Relaxed structures from a DFT study of B on Al's site next to a vacancy of N in AlN (P63mc)

They can include metastable forms and reference structures, such as a clean host or a free molecule. Learned potentials proposed many of the starting structures, and made any amorphous part.

A periodic cell (Al149BN149, charge +1), relaxed in r2SCAN:
299
Lattice="15.5355 0 0 -7.7677 13.4541 0 0 0 14.9367" pbc="T T T"
Al 9.341 1.722 0.026
Al 0.026 1.809 0.007
Al 3.118 1.797 -0.001
Al 12.475 1.794 0.025
Al -1.553 4.48 0.002
Al 1.561 4.493 -0.001
Al 7.777 4.467 0
Al 10.872 4.471 0.009
Al -3.119 7.165 -0.001
Al 6.203 7.193 0
Al 9.314 7.172 0.002
Al -4.676 9.862 -0.001
Al 4.608 9.92 0.026
Al 7.754 9.872 0.009
Al -6.219 12.561 0.002
Al 6.237 12.599 0.025
B 3.518 12.795 0.19
N 3.185 12.602 1.669
N 0.015 1.803 1.905
N 3.117 1.797 1.899
N 6.225 1.788 1.893
N 9.332 1.786 1.905
N 12.452 1.806 1.908
N -1.547 4.489 1.9
N 1.561 4.493 1.899
N 4.667 4.489 1.898
N 7.774 4.481 1.898
N 10.879 4.481 1.905
N -3.109 7.174 1.899
N 0.003 7.184 1.895
N 3.108 7.189 1.893
N 6.214 7.183 1.898
N 9.32 7.175 1.901
N -4.663 9.866 1.899
N -1.556 9.865 1.888
N 1.56 9.892 1.852
N 4.659 9.88 1.905
N 7.767 9.872 1.905
N -6.208 12.561 1.9
N -3.099 12.557 1.895
N 0.025 12.55 1.852
N 6.236 12.572 1.908
Al 1.59 11.682 2.402
Al 1.566 0.901 2.495
Al 4.667 0.897 2.488
Al 7.772 0.892 2.478
Al 10.894 0.924 2.469
Al 14.006 0.912 2.508
Al 0.01 3.597 2.495
Al 3.114 3.592 2.489
Al 6.219 3.587 2.487
Al 9.324 3.59 2.493
Al 12.438 3.602 2.501
Al -1.551 6.285 2.49
Al 1.557 6.285 2.488
Al 4.661 6.284 2.487
Al 7.766 6.278 2.489
Al 10.873 6.279 2.493
Al -3.11 8.968 2.487
Al 0.001 8.98 2.473
Al 3.105 8.977 2.478
Al 6.217 8.972 2.493
Al 9.32 8.969 2.493
Al -4.655 11.66 2.49
Al -1.544 11.656 2.473
Al 4.694 11.664 2.469
Al 7.784 11.662 2.501
N 1.588 11.681 4.317
N 1.559 0.899 4.393
N 4.667 0.898 4.387
N 7.774 0.894 4.375
N 10.886 0.887 4.361
N 13.99 0.902 4.398
N 0.004 3.592 4.393
N 3.111 3.59 4.389
N 6.218 3.586 4.387
N 9.325 3.584 4.39
N 12.431 3.589 4.396
N -1.551 6.283 4.389
N 1.557 6.284 4.387
N 4.661 6.283 4.387
N 7.766 6.278 4.39
N 10.874 6.278 4.392
N -3.105 8.971 4.386
N 0.01 8.981 4.372
N 3.107 8.977 4.375
N 6.212 8.975 4.39
N 9.32 8.97 4.392
N -4.656 11.661 4.389
N -1.539 11.664 4.372
N 4.657 11.675 4.361
N 7.77 11.663 4.396
Al 0.009 1.8 4.988
Al 3.113 1.797 4.98
Al 6.22 1.793 4.977
Al 9.326 1.79 4.971
Al 12.435 1.796 4.982
Al -1.549 4.489 4.985
Al 1.559 4.49 4.98
Al 4.664 4.487 4.978
Al 7.77 4.484 4.982
Al 10.876 4.485 4.986
Al -3.107 7.176 4.979
Al 0.004 7.183 4.973
Al 3.109 7.182 4.977
Al 6.214 7.178 4.982
Al 9.32 7.175 4.982
Al -4.66 9.867 4.979
Al -1.55 9.869 4.969
Al 1.561 9.882 4.956
Al 4.659 9.874 4.971
Al 7.768 9.867 4.986
Al -6.209 12.559 4.985
Al -3.099 12.558 4.973
Al 0.017 12.557 4.956
Al 3.116 12.563 4.983
Al 6.218 12.562 4.982
N -0.001 1.794 6.888
N 3.11 1.795 6.88
N 6.221 1.791 6.879
N 9.327 1.788 6.873
N 12.425 1.79 6.882
N -1.555 4.483 6.884
N 1.555 4.487 6.88
N 4.664 4.487 6.88
N 7.77 4.483 6.883
N 10.874 4.481 6.886
N -3.11 7.174 6.878
N 0 7.178 6.874
N 3.108 7.183 6.879
N 6.213 7.18 6.883
N 9.319 7.174 6.882
N -4.664 9.866 6.878
N -1.554 9.866 6.87
N 1.554 9.875 6.861
N 4.658 9.875 6.873
N 7.763 9.868 6.886
N -6.217 12.558 6.884
N -3.105 12.556 6.874
N 0.007 12.554 6.861
N 3.106 12.557 6.877
N 6.208 12.557 6.882
Al 1.556 0.898 7.472
Al 4.663 0.896 7.466
Al 7.773 0.894 7.466
Al 10.875 0.895 7.477
Al 13.981 0.897 7.477
Al 0.002 3.59 7.472
Al 3.109 3.59 7.469
Al 6.216 3.587 7.47
Al 9.321 3.582 7.474
Al 12.428 3.585 7.475
Al -1.555 6.279 7.466
Al 1.554 6.282 7.466
Al 4.66 6.281 7.47
Al 7.766 6.278 7.473
Al 10.872 6.277 7.47
Al -3.11 8.968 7.463
Al -0.001 8.972 7.458
Al 3.106 8.976 7.466
Al 6.208 8.973 7.474
Al 9.318 8.969 7.47
Al -4.661 11.659 7.466
Al -1.552 11.659 7.458
Al 1.552 11.66 7.468
Al 4.659 11.662 7.477
Al 7.764 11.662 7.475
N 1.553 0.897 9.372
N 4.661 0.896 9.367
N 7.773 0.891 9.376
N 10.872 0.885 9.381
N 13.976 0.894 9.384
N -0.001 3.588 9.372
N 3.108 3.589 9.369
N 6.214 3.585 9.372
N 9.319 3.573 9.38
N 12.424 3.576 9.38
N -1.559 6.274 9.367
N 1.552 6.281 9.367
N 4.658 6.281 9.372
N 7.762 6.276 9.376
N 10.868 6.272 9.371
N -3.116 8.965 9.364
N -0.006 8.967 9.362
N 3.104 8.977 9.376
N 6.2 8.976 9.38
N 9.312 8.968 9.371
N -4.668 11.659 9.367
N -1.559 11.657 9.362
N 1.543 11.654 9.368
N 4.648 11.665 9.381
N 7.755 11.663 9.38
Al -1.564 9.861 9.947
Al 0 1.794 9.959
Al 3.108 1.795 9.956
Al 6.214 1.791 9.956
Al 9.327 1.783 9.978
Al 12.421 1.784 9.975
Al -1.557 4.48 9.959
Al 1.554 4.485 9.956
Al 4.661 4.485 9.958
Al 7.768 4.48 9.964
Al 10.871 4.479 9.962
Al -3.114 7.171 9.955
Al -0.006 7.17 9.951
Al 3.104 7.177 9.956
Al 6.21 7.178 9.964
Al 9.316 7.173 9.96
Al -4.669 9.864 9.955
Al 1.542 9.862 9.952
Al 4.653 9.877 9.978
Al 7.761 9.867 9.962
Al 3.088 12.547 9.965
Al -6.22 12.558 9.959
Al -3.115 12.555 9.951
Al -0.01 12.55 9.952
Al 6.202 12.556 9.975
N -1.572 9.856 11.847
N -0.001 1.794 11.861
N 3.108 1.795 11.858
N 6.22 1.787 11.86
N 9.343 1.763 11.898
N 12.41 1.768 11.891
N -1.562 4.472 11.861
N 1.554 4.486 11.858
N 4.664 4.487 11.861
N 7.774 4.475 11.869
N 10.87 4.473 11.864
N -3.117 7.166 11.856
N -0.01 7.165 11.852
N 3.104 7.184 11.86
N 6.209 7.187 11.869
N 9.315 7.172 11.861
N -4.674 9.863 11.856
N 1.531 9.854 11.863
N 4.645 9.902 11.898
N 7.755 9.869 11.864
N -0.023 12.545 11.863
N 3.055 12.528 11.878
N -6.23 12.557 11.861
N -3.122 12.554 11.852
N 6.182 12.555 11.891
Al 1.555 0.898 12.446
Al 4.659 0.893 12.443
Al 7.765 0.886 12.445
Al 0.002 3.589 12.446
Al 3.109 3.589 12.446
Al 6.215 3.584 12.448
Al 12.421 3.576 12.448
Al -1.564 6.269 12.443
Al 1.549 6.279 12.443
Al 4.657 6.282 12.448
Al 7.763 6.276 12.45
Al 10.866 6.27 12.447
Al -3.125 8.959 12.441
Al -0.029 8.952 12.436
Al 3.096 8.974 12.445
Al 9.309 8.967 12.447
Al -1.583 11.645 12.436
Al -4.675 11.657 12.443
Al 7.754 11.66 12.448
Al 10.881 0.835 12.489
Al 13.99 0.902 12.456
Al 9.326 3.57 12.458
Al 6.201 8.983 12.458
Al 1.505 11.632 12.459
Al 4.61 11.697 12.489
N 1.562 0.899 14.348
N 4.668 0.891 14.343
N 7.793 0.851 14.342
N 0.006 3.595 14.348
N 3.113 3.591 14.347
N 6.222 3.575 14.348
N -1.565 6.269 14.345
N 1.552 6.288 14.343
N 4.653 6.292 14.348
N 10.863 6.262 14.349
N -3.129 8.957 14.342
N -0.032 8.954 14.334
N 3.08 9.015 14.342
N 9.301 8.968 14.349
N -1.583 11.641 14.334
N -4.675 11.656 14.345
N 14.008 0.913 14.356
N 9.341 3.526 14.36
N 12.42 3.563 14.351
N 7.759 6.274 14.351
N 6.17 9.018 14.361
N 7.741 11.666 14.351
N 10.943 0.676 14.459
N 4.503 11.83 14.459
Al 6.225 1.778 14.933
Al 4.667 4.489 14.935
Al -0.01 7.165 14.934
Al 3.098 7.193 14.933
Al -1.581 9.851 14.928
Al 1.5 9.89 14.888
Al -0.006 12.5 14.888
Al -3.121 12.555 14.934

A periodic cell (Al149BN149, net moment 1 μB), relaxed in r2SCAN:
299
Lattice="15.5355 0 0 -7.7677 13.4541 0 0 0 14.9367" pbc="T T T"
Al 9.356 1.71 0.019
Al 0.017 1.804 0.009
Al 3.117 1.797 0
Al 12.451 1.771 0.025
Al -1.556 4.475 0.003
Al 1.561 4.492 0
Al 7.778 4.465 0
Al 10.874 4.465 0.007
Al -3.118 7.165 0
Al -0.009 7.165 0
Al 6.202 7.195 0
Al 9.313 7.171 0.003
Al -4.676 9.863 0
Al 4.605 9.938 0.019
Al 7.75 9.876 0.007
Al -6.224 12.561 0.003
Al -3.121 12.555 0
Al 6.205 12.589 0.025
B 3.331 12.687 0.155
N 1.557 9.9 1.845
N 0.031 12.544 1.845
N 3.192 12.606 1.754
N 0.017 1.804 1.908
N 3.118 1.798 1.9
N 6.228 1.787 1.892
N 9.337 1.785 1.907
N 12.458 1.812 1.915
N -1.545 4.492 1.904
N 1.562 4.493 1.9
N 4.668 4.49 1.899
N 7.775 4.482 1.899
N 10.879 4.483 1.906
N -3.109 7.174 1.9
N 0.004 7.183 1.899
N 3.107 7.192 1.892
N 6.215 7.184 1.899
N 9.32 7.175 1.902
N -4.663 9.866 1.9
N -1.558 9.864 1.887
N 4.661 9.885 1.907
N 7.768 9.872 1.906
N -6.204 12.562 1.904
N -3.099 12.557 1.899
N 6.244 12.574 1.915
Al 1.613 11.695 2.399
Al 1.566 0.901 2.494
Al 4.671 0.897 2.486
Al 7.782 0.884 2.468
Al 10.908 0.909 2.471
Al 14.002 0.909 2.506
Al 0.009 3.597 2.494
Al 3.114 3.592 2.489
Al 6.221 3.584 2.484
Al 9.327 3.582 2.489
Al 12.439 3.599 2.499
Al -1.55 6.286 2.49
Al 1.558 6.288 2.486
Al 4.66 6.287 2.484
Al 7.766 6.278 2.488
Al 10.874 6.278 2.492
Al -3.108 8.969 2.485
Al 0.008 8.987 2.463
Al 3.103 8.989 2.468
Al 6.212 8.977 2.489
Al 9.319 8.97 2.492
Al -4.653 11.66 2.49
Al -1.535 11.659 2.463
Al 4.687 11.684 2.471
Al 7.782 11.665 2.499
N 1.584 11.678 4.328
N 1.56 0.899 4.395
N 4.667 0.899 4.386
N 7.774 0.893 4.371
N 10.886 0.895 4.374
N 13.992 0.903 4.402
N 0.005 3.593 4.395
N 3.111 3.591 4.39
N 6.218 3.587 4.386
N 9.325 3.586 4.39
N 12.433 3.593 4.398
N -1.55 6.284 4.39
N 1.558 6.284 4.386
N 4.661 6.283 4.386
N 7.767 6.278 4.39
N 10.875 6.279 4.393
N -3.105 8.971 4.386
N 0.01 8.98 4.369
N 3.107 8.978 4.371
N 6.214 8.974 4.39
N 9.321 8.97 4.393
N -4.655 11.661 4.39
N -1.539 11.664 4.369
N 4.664 11.671 4.374
N 7.774 11.662 4.398
Al 0.008 1.799 4.988
Al 3.114 1.796 4.98
Al 6.223 1.791 4.972
Al 9.328 1.789 4.968
Al 12.434 1.796 4.982
Al -1.549 4.489 4.984
Al 1.559 4.49 4.98
Al 4.665 4.488 4.976
Al 7.771 4.484 4.979
Al 10.876 4.485 4.984
Al -3.107 7.177 4.978
Al 0.005 7.185 4.969
Al 3.109 7.185 4.972
Al 6.214 7.179 4.979
Al 9.32 7.175 4.981
Al -4.659 9.867 4.978
Al -1.548 9.87 4.963
Al 1.561 9.885 4.953
Al 4.66 9.875 4.968
Al 7.768 9.868 4.984
Al -6.208 12.559 4.984
Al -3.097 12.557 4.969
Al 0.019 12.555 4.953
Al 3.118 12.564 4.976
Al 6.219 12.562 4.982
N 0 1.795 6.888
N 3.11 1.795 6.88
N 6.22 1.792 6.876
N 9.325 1.789 6.873
N 12.427 1.791 6.884
N -1.554 4.484 6.885
N 1.555 4.487 6.88
N 4.663 4.487 6.879
N 7.77 4.483 6.882
N 10.874 4.481 6.885
N -3.109 7.174 6.879
N 0 7.178 6.872
N 3.108 7.182 6.876
N 6.213 7.179 6.882
N 9.319 7.175 6.882
N -4.663 9.866 6.879
N -1.554 9.866 6.866
N 1.554 9.873 6.86
N 4.658 9.873 6.873
N 7.764 9.868 6.885
N -6.216 12.558 6.885
N -3.105 12.556 6.872
N 0.005 12.555 6.86
N 3.106 12.557 6.874
N 6.21 12.558 6.884
Al 1.555 0.898 7.472
Al 4.664 0.896 7.465
Al 7.773 0.893 7.464
Al 10.874 0.893 7.476
Al 13.98 0.896 7.478
Al 0.001 3.59 7.472
Al 3.109 3.59 7.469
Al 6.216 3.586 7.469
Al 9.321 3.581 7.473
Al 12.427 3.584 7.476
Al -1.554 6.279 7.467
Al 1.554 6.283 7.465
Al 4.66 6.281 7.469
Al 7.765 6.278 7.472
Al 10.872 6.276 7.471
Al -3.109 8.969 7.463
Al 0 8.973 7.456
Al 3.106 8.976 7.464
Al 6.208 8.973 7.473
Al 9.318 8.969 7.471
Al -4.661 11.66 7.467
Al -1.551 11.659 7.456
Al 1.553 11.661 7.463
Al 4.656 11.663 7.476
Al 7.763 11.662 7.476
N 1.552 0.897 9.372
N 4.66 0.895 9.366
N 7.771 0.893 9.37
N 10.87 0.882 9.379
N 13.975 0.893 9.383
N -0.002 3.587 9.372
N 3.107 3.588 9.37
N 6.214 3.585 9.371
N 9.319 3.575 9.378
N 12.424 3.575 9.38
N -1.559 6.273 9.367
N 1.552 6.28 9.366
N 4.658 6.28 9.371
N 7.762 6.276 9.375
N 10.869 6.272 9.372
N -3.115 8.965 9.364
N -0.007 8.966 9.358
N 3.104 8.975 9.37
N 6.202 8.975 9.378
N 9.312 8.968 9.372
N -4.669 11.659 9.367
N -1.56 11.657 9.358
N 1.542 11.654 9.361
N 4.645 11.664 9.379
N 7.754 11.663 9.38
Al -1.562 9.862 9.95
Al -0.004 1.792 9.962
Al 3.107 1.793 9.958
Al 6.215 1.79 9.957
Al 9.327 1.781 9.977
Al 12.417 1.781 9.98
Al -1.558 4.478 9.961
Al 1.552 4.485 9.958
Al 4.661 4.485 9.959
Al 7.768 4.48 9.964
Al 10.871 4.478 9.965
Al -3.113 7.171 9.957
Al -0.006 7.172 9.953
Al 3.103 7.179 9.957
Al 6.209 7.179 9.964
Al 9.316 7.173 9.962
Al -4.668 9.864 9.957
Al 1.543 9.864 9.951
Al 4.652 9.878 9.977
Al 7.759 9.867 9.965
Al 3.084 12.544 9.981
Al -6.222 12.557 9.961
Al -3.113 12.554 9.953
Al -0.008 12.55 9.951
Al 6.196 12.554 9.98
N -1.571 9.857 11.848
N -0.004 1.792 11.862
N 3.106 1.794 11.858
N 6.216 1.789 11.859
N 9.338 1.768 11.888
N 12.406 1.766 11.888
N -1.563 4.471 11.862
N 1.553 4.485 11.858
N 4.663 4.487 11.861
N 7.772 4.476 11.867
N 10.87 4.474 11.865
N -3.117 7.166 11.857
N -0.011 7.165 11.852
N 3.103 7.181 11.859
N 6.209 7.185 11.867
N 9.315 7.172 11.862
N 1.534 9.847 11.851
N -4.674 9.863 11.857
N 4.646 9.894 11.888
N 7.755 9.869 11.865
N 3.045 12.522 11.89
N -6.231 12.557 11.862
N -3.123 12.553 11.852
N -0.027 12.551 11.851
N 6.178 12.552 11.888
Al 4.659 0.892 12.445
Al 7.767 0.884 12.444
Al 3.107 3.588 12.448
Al 6.215 3.582 12.45
Al -1.563 6.268 12.447
Al 1.548 6.28 12.445
Al 4.656 6.283 12.45
Al -3.123 8.961 12.444
Al -0.023 8.957 12.445
Al 3.095 8.976 12.444
Al -1.577 11.647 12.445
Al -4.675 11.658 12.447
Al 10.871 0.833 12.517
Al 1.552 0.897 12.45
Al 13.98 0.896 12.464
Al -0.001 3.587 12.45
Al 9.325 3.567 12.46
Al 12.42 3.57 12.456
Al 7.762 6.276 12.452
Al 10.866 6.269 12.45
Al 6.197 8.984 12.46
Al 9.308 8.968 12.45
Al 1.488 11.623 12.5
Al 4.603 11.689 12.517
Al 7.747 11.662 12.456
N 7.795 0.842 14.339
N 4.666 0.893 14.344
N 3.113 3.591 14.347
N 6.221 3.572 14.349
N -1.565 6.265 14.348
N 1.552 6.286 14.344
N 4.65 6.293 14.349
N -0.034 8.942 14.339
N -3.13 8.956 14.343
N 3.073 9.021 14.339
N -1.594 11.645 14.339
N -4.678 11.658 14.348
N 1.562 0.9 14.35
N 14.007 0.912 14.359
N 9.336 3.531 14.36
N 0.007 3.594 14.35
N 12.424 3.564 14.355
N 7.757 6.273 14.352
N 10.863 6.262 14.351
N 6.172 9.011 14.36
N 9.3 8.968 14.351
N 7.744 11.669 14.355
N 10.934 0.726 14.45
N 4.542 11.798 14.45
Al 6.233 1.767 14.93
Al 4.667 4.489 14.935
Al 3.093 7.206 14.93
Al -1.576 9.854 14.925
Al 1.496 9.941 14.868
Al 0.035 12.47 14.868

A periodic cell (Al149BN149, charge -1), relaxed in r2SCAN:
299
Lattice="15.5355 0 0 -7.7677 13.4541 0 0 0 14.9367" pbc="T T T"
Al 12.444 1.746 0.04
Al 0.006 1.784 0.005
Al 3.109 1.791 0.003
Al 6.198 1.797 0.003
Al 9.268 1.773 0.037
Al -1.56 4.467 0.005
Al 1.552 4.48 0
Al 4.655 4.488 0.001
Al 7.768 4.479 0.006
Al 10.875 4.472 0.014
Al -3.101 7.179 0.001
Al 6.218 7.166 -0.001
Al 9.325 7.175 0.001
Al -4.647 9.871 0
Al -6.186 12.555 0.002
Al -3.045 12.558 0.005
Al 0.288 12.631 0.047
B 2.513 13.106 0.404
N 1.554 9.927 1.824
N 3.073 12.685 1.78
N 0.008 1.804 1.907
N 3.107 1.801 1.905
N 6.205 1.81 1.908
N 9.299 1.838 1.943
N 12.442 1.82 1.932
N -1.549 4.495 1.907
N 1.554 4.492 1.901
N 4.654 4.496 1.903
N 7.759 4.502 1.908
N 10.875 4.496 1.915
N -3.105 7.181 1.902
N 0.004 7.188 1.897
N 3.1 7.191 1.89
N 6.209 7.185 1.901
N 9.321 7.182 1.904
N -4.659 9.871 1.902
N -1.555 9.873 1.898
N 4.65 9.886 1.883
N 7.767 9.873 1.895
N -6.206 12.564 1.905
N -3.109 12.566 1.908
N 6.234 12.581 1.89
N -0.029 12.579 1.955
Al 3.096 9.001 2.443
Al 1.549 11.713 2.445
Al 4.639 11.714 2.359
Al 1.557 0.901 2.492
Al 4.66 0.902 2.494
Al 7.753 0.913 2.513
Al 13.991 0.904 2.494
Al 10.875 0.974 2.523
Al 0.003 3.594 2.493
Al 3.105 3.594 2.491
Al 6.208 3.6 2.494
Al 9.311 3.62 2.509
Al 12.434 3.609 2.503
Al -1.548 6.291 2.489
Al 1.554 6.288 2.482
Al 4.654 6.294 2.483
Al 7.761 6.294 2.492
Al 10.876 6.29 2.494
Al -3.102 8.976 2.485
Al 0.013 8.998 2.454
Al 6.202 8.99 2.471
Al 9.319 8.978 2.485
Al -4.657 11.666 2.488
Al -1.558 11.668 2.485
Al 7.767 11.669 2.477
N 4.637 11.689 4.312
N 1.553 0.902 4.394
N 4.659 0.903 4.397
N 7.762 0.914 4.411
N 10.871 0.917 4.403
N 13.982 0.908 4.395
N -0.001 3.593 4.395
N 3.105 3.592 4.392
N 6.211 3.597 4.397
N 9.319 3.606 4.409
N 12.427 3.6 4.403
N -1.553 6.285 4.391
N 1.553 6.283 4.383
N 4.657 6.287 4.384
N 7.764 6.289 4.393
N 10.874 6.287 4.396
N -3.107 8.973 4.388
N 0.007 8.982 4.365
N 3.096 8.982 4.356
N 6.208 8.982 4.375
N 9.32 8.975 4.388
N -4.662 11.664 4.392
N -1.56 11.663 4.395
N 1.564 11.677 4.36
N 7.764 11.667 4.382
Al 4.649 9.894 4.929
Al 0 1.797 4.984
Al 3.105 1.798 4.982
Al 6.208 1.803 4.991
Al 9.314 1.809 4.994
Al 12.432 1.805 4.989
Al -1.552 4.493 4.987
Al 1.553 4.491 4.979
Al 4.657 4.494 4.978
Al 7.763 4.497 4.989
Al 10.875 4.495 4.994
Al -3.107 7.182 4.981
Al 0.002 7.188 4.965
Al 3.104 7.191 4.96
Al 6.208 7.19 4.97
Al 9.319 7.184 4.981
Al -4.661 9.871 4.977
Al -1.551 9.871 4.968
Al 1.555 9.884 4.957
Al 7.763 9.874 4.968
Al -6.218 12.559 4.977
Al -3.108 12.559 4.981
Al 0.001 12.562 4.962
Al 3.107 12.568 4.969
Al 6.198 12.56 4.95
N 4.658 9.877 6.843
N -0.003 1.793 6.885
N 3.105 1.794 6.883
N 6.213 1.796 6.89
N 9.322 1.796 6.892
N 12.424 1.794 6.887
N -1.557 4.483 6.887
N 1.551 4.484 6.879
N 4.659 4.487 6.878
N 7.767 4.487 6.889
N 10.875 4.485 6.895
N -3.108 7.176 6.882
N -0.002 7.176 6.868
N 3.106 7.178 6.862
N 6.213 7.179 6.871
N 9.321 7.177 6.882
N -4.66 9.867 6.879
N -1.554 9.865 6.871
N 1.551 9.87 6.86
N 7.768 9.868 6.869
N -6.215 12.557 6.878
N -3.107 12.557 6.882
N 0.003 12.558 6.869
N 3.107 12.559 6.867
N 6.206 12.556 6.862
Al 3.11 8.974 7.444
Al 1.551 0.895 7.471
Al 4.659 0.895 7.474
Al 7.769 0.893 7.476
Al 10.874 0.891 7.482
Al 13.976 0.892 7.472
Al -0.002 3.586 7.474
Al 3.106 3.588 7.469
Al 6.212 3.59 7.474
Al 9.32 3.586 7.484
Al 12.426 3.582 7.486
Al -1.554 6.278 7.47
Al 1.553 6.281 7.459
Al 4.659 6.283 7.461
Al 7.765 6.283 7.471
Al 10.874 6.28 7.477
Al -3.105 8.971 7.469
Al -0.001 8.97 7.456
Al 6.209 8.976 7.452
Al 9.319 8.972 7.468
Al -4.66 11.661 7.471
Al -1.548 11.66 7.464
Al 1.555 11.661 7.462
Al 4.655 11.661 7.465
Al 7.762 11.661 7.461
N 3.114 8.959 9.339
N 1.551 0.893 9.37
N 4.66 0.89 9.371
N 7.773 0.888 9.379
N 10.872 0.874 9.382
N 13.973 0.892 9.374
N -0.003 3.581 9.373
N 3.107 3.583 9.368
N 6.215 3.585 9.371
N 9.322 3.575 9.386
N 12.423 3.568 9.389
N -1.558 6.267 9.37
N 1.552 6.272 9.359
N 4.662 6.273 9.36
N 7.77 6.273 9.371
N 10.875 6.271 9.377
N -3.105 8.966 9.37
N -0.007 8.958 9.352
N 6.216 8.966 9.352
N 9.323 8.967 9.369
N 1.556 11.647 9.357
N -4.655 11.658 9.371
N -1.544 11.657 9.366
N 4.655 11.655 9.363
N 7.767 11.658 9.361
Al 3.108 7.17 9.947
Al 1.556 9.848 9.93
Al -0.006 1.784 9.964
Al 3.107 1.787 9.961
Al 6.215 1.788 9.958
Al 9.33 1.776 9.987
Al 12.414 1.769 9.993
Al -1.559 4.472 9.968
Al 1.552 4.479 9.958
Al 4.661 4.481 9.958
Al 7.769 4.478 9.967
Al 10.874 4.476 9.975
Al -3.106 7.172 9.964
Al -0.002 7.167 9.953
Al 6.214 7.175 9.955
Al 9.322 7.173 9.964
Al -4.658 9.864 9.962
Al -1.549 9.865 9.961
Al 4.661 9.86 9.953
Al 7.765 9.864 9.957
Al -3.095 12.55 9.969
Al 0.015 12.543 9.972
Al 3.1 12.533 9.994
Al 6.209 12.547 9.966
Al -6.214 12.551 9.961
N 6.212 1.791 11.849
N -0.008 7.15 11.85
N 3.109 7.152 11.844
N 1.553 9.802 11.808
N 4.662 9.842 11.834
N 6.217 12.549 11.85
N -0.006 1.783 11.862
N 3.108 1.786 11.859
N 9.339 1.768 11.891
N 12.395 1.751 11.908
N -1.566 4.461 11.868
N 1.55 4.472 11.857
N 4.662 4.476 11.857
N 7.774 4.472 11.867
N 10.874 4.473 11.874
N -3.106 7.17 11.864
N 6.219 7.164 11.852
N 9.325 7.17 11.863
N -4.655 9.862 11.861
N -1.547 9.865 11.859
N 7.77 9.86 11.856
N -6.204 12.55 11.858
N -3.084 12.549 11.869
N 0.029 12.543 11.871
N 3.085 12.504 11.897
Al 3.107 3.58 12.448
Al 1.553 6.268 12.442
Al 4.664 6.271 12.445
Al -0.003 8.946 12.439
Al 3.117 8.951 12.427
Al 10.854 0.81 12.541
Al 1.554 0.888 12.45
Al 4.666 0.89 12.452
Al 7.762 0.888 12.452
Al 13.978 0.873 12.464
Al -0.003 3.574 12.453
Al 6.215 3.579 12.453
Al 9.325 3.566 12.467
Al 12.417 3.556 12.47
Al -1.558 6.26 12.452
Al 7.77 6.271 12.451
Al 10.876 6.27 12.457
Al -3.098 8.97 12.453
Al 6.212 8.965 12.453
Al 9.324 8.968 12.451
Al 1.549 11.564 12.519
Al 4.663 11.634 12.514
Al -4.644 11.658 12.455
Al -1.516 11.661 12.491
Al 7.767 11.656 12.456
N 1.561 0.897 14.35
N 7.724 0.944 14.321
N 3.106 3.585 14.349
N 1.553 6.268 14.342
N 4.658 6.275 14.345
N -0.013 8.931 14.333
N 6.233 8.933 14.347
N 3.111 8.959 14.321
N 4.793 11.581 14.321
N 7.817 11.66 14.349
N 4.656 0.9 14.35
N 13.998 0.892 14.358
N 0 3.581 14.353
N 6.207 3.596 14.353
N 9.325 3.572 14.367
N 12.418 3.551 14.369
N -1.559 6.258 14.351
N 7.776 6.267 14.351
N 10.88 6.27 14.356
N -3.092 8.975 14.352
N 9.334 8.967 14.35
N -4.62 11.664 14.354
N -1.462 11.69 14.381
N 10.862 0.802 14.496
Al 1.546 9.92 14.815
Al -0.001 7.162 14.932
Al 3.102 7.182 14.925
Al -1.524 9.891 14.931
Al 4.668 9.885 14.905
Al 7.767 9.868 14.926
Al 6.211 12.53 14.914
